Relaxed structures: Pm-3m ThRh3(100) on P42/ncm AuBr(001)

1 cell of ThRh3(100) on 1 of AuBr(001), with [001] along [100]; the film is strained by +2.2% and +2.2% in the plane and −2.0% along its normal. The learned potential PET-MAD placed the film on the substrate, for up to three pairs of terminations. DFT then relaxed up to 6 Å on each side of the interface, with the rest of the substrate held and the rest of the film rigid, and the same atoms of each slab alone.

The interface (6 Au, 6 Br, 9 Rh and 3 Th atoms), relaxed in r2SCAN+rVV10:
24
Lattice="4.1836 0 0 0 4.1836 0 0 0 43.2" pbc="T T F"
Br 0.002 2.089 7.451
Au 1.048 1.041 9.444
Au 3.141 3.131 9.446
Br 2.095 4.176 11.43
Br 0 2.092 13.733
Au 3.138 1.046 15.719
Au 1.046 3.138 15.719
Br 2.092 0 17.705
Br 0 2.082 19.968
Au 1.063 1.003 21.995
Au 3.107 3.143 21.995
Br 2.076 4.151 24.206
Rh 2.071 2.056 25.824
Rh 4.164 4.147 25.824
Th 4.162 2.055 27.724
Rh 2.07 4.146 27.779
Rh 2.071 2.055 29.742
Rh 4.163 4.147 29.742
Th 4.161 2.056 31.71
Rh 2.072 4.147 31.702
Rh 2.073 2.049 33.742
Rh 4.165 4.148 33.741
Rh 2.075 4.138 35.544
Th 4.165 2.055 35.715

The slab of P42/ncm AuBr(001) alone (6 Au and 6 Br atoms), relaxed in r2SCAN+rVV10:
12
Lattice="4.1836 0 0 0 4.1836 0 0 0 30.24" pbc="T T F"
Br 0.002 2.089 6.859
Au 1.048 1.041 8.852
Au 3.141 3.131 8.854
Br 2.095 4.176 10.838
Br 0 2.092 13.14
Au 3.138 1.046 15.127
Au 1.046 3.138 15.127
Br 2.092 0 17.113
Br 0.002 2.087 19.402
Au 1.053 1.038 21.385
Au 3.139 3.134 21.386
Br 2.095 4.176 23.381

The strained slab of Pm-3m ThRh3(100) alone (9 Rh and 3 Th atoms), relaxed in r2SCAN+rVV10:
12
Lattice="4.1836 0 0 0 4.1836 0 0 0 23.04" pbc="T T F"
Rh 2.074 2.043 6.588
Rh 4.162 4.148 6.588
Th 4.165 2.056 8.396
Rh 2.073 4.147 8.52
Rh 2.072 2.054 10.431
Rh 4.165 4.146 10.431
Th 4.163 2.055 12.407
Rh 2.074 4.146 12.399
Rh 2.074 2.048 14.439
Rh 4.166 4.147 14.439
Rh 2.076 4.137 16.241
Th 4.166 2.054 16.413

The interface (6 Au, 6 Br, 9 Rh and 3 Th atoms), relaxed in r2SCAN+rVV10:
24
Lattice="4.1836 0 0 0 4.1836 0 0 0 43.2" pbc="T T F"
Br 0.002 2.089 7.167
Au 1.048 1.041 9.16
Au 3.141 3.131 9.162
Br 2.095 4.176 11.146
Br 0 2.092 13.449
Au 3.138 1.046 15.435
Au 1.046 3.138 15.435
Br 2.092 0 17.421
Br 4.139 2.115 19.619
Au 2.963 3.335 21.513
Au 1.07 1.047 21.612
Br 1.941 0.35 24.171
Th 3.151 2.406 26.277
Rh 1.057 0.324 26.557
Rh 3.163 0.32 28.288
Rh 1.067 2.415 28.286
Rh 1.057 0.32 30.34
Th 3.148 2.413 30.302
Rh 3.149 0.323 32.286
Rh 1.056 2.41 32.286
Rh 1.057 0.322 34.23
Th 3.151 2.415 34.31
Rh 3.145 0.323 36.084
Rh 1.061 2.4 36.085

The strained slab of Pm-3m ThRh3(100) alone (9 Rh and 3 Th atoms), relaxed in r2SCAN+rVV10:
12
Lattice="4.1836 0 0 0 4.1836 0 0 0 23.04" pbc="T T F"
Th 3.136 2.427 6.646
Rh 1.045 0.329 6.838
Rh 3.136 0.334 8.607
Rh 1.044 2.422 8.607
Th 3.137 2.426 10.631
Rh 1.044 0.333 10.663
Rh 3.136 0.336 12.608
Rh 1.043 2.423 12.608
Rh 1.044 0.334 14.552
Th 3.138 2.428 14.632
Rh 3.132 0.336 16.405
Rh 1.048 2.413 16.407
